Relaxed structures: GaN/In0.3125Al0.25Ga0.4375N on GaN(10−10)

Each layer is strained to the substrate's lattice, and an alloy is one quasirandom cell.

A superlattice of the two layers (Al8Ga46In10N64), relaxed in r2SCAN:
128
Lattice="10.362 0 0 0 6.364 0 0 0 22.5987" pbc="T T T"
N 5.828 1.585 0.839
N 0.626 1.572 0.858
Ga 3.854 1.584 0.93
Ga 9.046 1.579 0.864
N 0.652 4.778 0.937
Ga 9.083 4.776 0.916
Ga 3.821 4.771 0.982
N 5.764 4.77 1.032
Ga 1.281 0.013 1.835
N 8.398 0.001 1.812
Ga 1.278 3.157 1.815
Ga 6.447 3.158 1.846
N 8.404 3.173 1.794
N 3.227 0.013 1.886
Ga 6.445 0.016 1.853
N 3.225 3.16 1.88
Ga 9.05 3.178 3.648
N 0.638 0.003 3.669
Ga 3.872 0.003 3.708
N 5.824 0.011 3.694
Ga 9.049 0.001 3.655
N 0.64 3.176 3.66
Ga 3.871 3.175 3.704
N 5.825 3.168 3.689
Ga 1.281 1.589 4.593
N 3.231 1.59 4.626
Ga 6.467 1.59 4.615
N 8.417 1.591 4.574
Ga 1.28 4.772 4.585
N 3.235 4.771 4.619
Ga 6.464 4.771 4.597
N 8.417 4.77 4.579
N 0.649 1.588 6.43
N 5.827 1.59 6.447
Ga 9.062 1.592 6.408
N 0.647 4.778 6.428
N 5.833 4.775 6.445
Ga 9.056 4.775 6.425
Ga 3.876 1.589 6.455
Ga 3.878 4.774 6.455
N 8.426 0.014 7.341
Ga 1.287 3.182 7.339
N 8.422 3.171 7.333
Ga 1.285 0.002 7.362
N 3.237 0 7.378
Ga 6.472 0.005 7.367
N 3.239 3.181 7.371
Ga 6.471 3.178 7.362
N 0.661 0.006 9.216
Ga 3.878 0.011 9.214
N 5.827 0.02 9.205
Ga 9.063 0.023 9.183
N 0.658 3.185 9.171
Ga 3.879 3.172 9.205
N 5.825 3.166 9.197
Ga 9.063 3.17 9.168
N 8.363 4.775 9.975
Ga 1.292 1.617 10.131
Ga 1.341 4.758 10.093
N 3.295 4.771 10.146
Ga 6.433 4.772 10.096
N 3.257 1.594 10.17
Ga 6.47 1.597 10.152
N 8.423 1.602 10.167
Al 3.922 1.601 11.942
N 0.592 1.704 11.94
N 0.75 4.68 11.911
Al 3.923 4.759 11.93
N 5.816 1.608 12.004
Ga 9.026 1.625 12.043
N 5.838 4.762 11.962
In 9.019 4.755 11.972
N 3.267 3.175 12.77
N 3.424 6.363 12.774
Ga 1.311 3.184 12.94
Ga 6.46 6.362 12.932
In 1.308 0.021 12.966
N 8.412 0.093 13.048
Ga 6.472 3.191 12.956
N 8.407 3.105 13.123
In 3.799 3.21 14.835
N 5.895 3.307 14.784
N 5.957 6.252 14.788
N 0.681 3.233 14.863
Al 9.12 3.193 14.872
In 3.859 6.323 14.862
Ga 9.078 6.357 14.884
N 0.669 6.327 14.986
N 8.6 1.639 15.743
In 6.493 1.609 15.842
Ga 6.546 4.766 15.838
Ga 1.267 1.594 15.871
N 8.496 4.727 15.859
Al 1.22 4.779 15.894
N 3.206 1.586 16.011
N 3.075 4.767 16.044
N 0.756 1.516 17.716
Al 3.896 4.775 17.72
N 5.811 4.78 17.697
N 0.578 4.866 17.665
Al 3.877 1.575 17.758
N 5.784 1.575 17.847
In 9.036 1.57 17.797
Ga 9.022 4.786 17.776
N 3.42 3.191 18.596
N 3.258 6.339 18.578
Ga 6.435 3.197 18.724
Ga 1.305 6.345 18.691
Ga 6.453 6.339 18.734
In 1.307 3.226 18.767
N 8.389 3.289 18.828
N 8.389 6.248 18.882
N 0.657 0.039 20.608
In 3.797 0.01 20.629
N 5.895 0.087 20.568
N 5.958 3.097 20.586
Al 9.108 6.35 20.638
In 3.86 3.156 20.673
Ga 9.061 3.188 20.672
N 0.643 3.143 20.786
N 8.491 1.535 21.573
Ga 6.542 1.575 21.583
N 8.645 4.823 21.627
Al 1.201 1.569 21.653
Ga 1.199 4.789 21.668
In 6.532 4.792 21.665
N 3.047 1.582 21.789
N 3.127 4.769 21.79
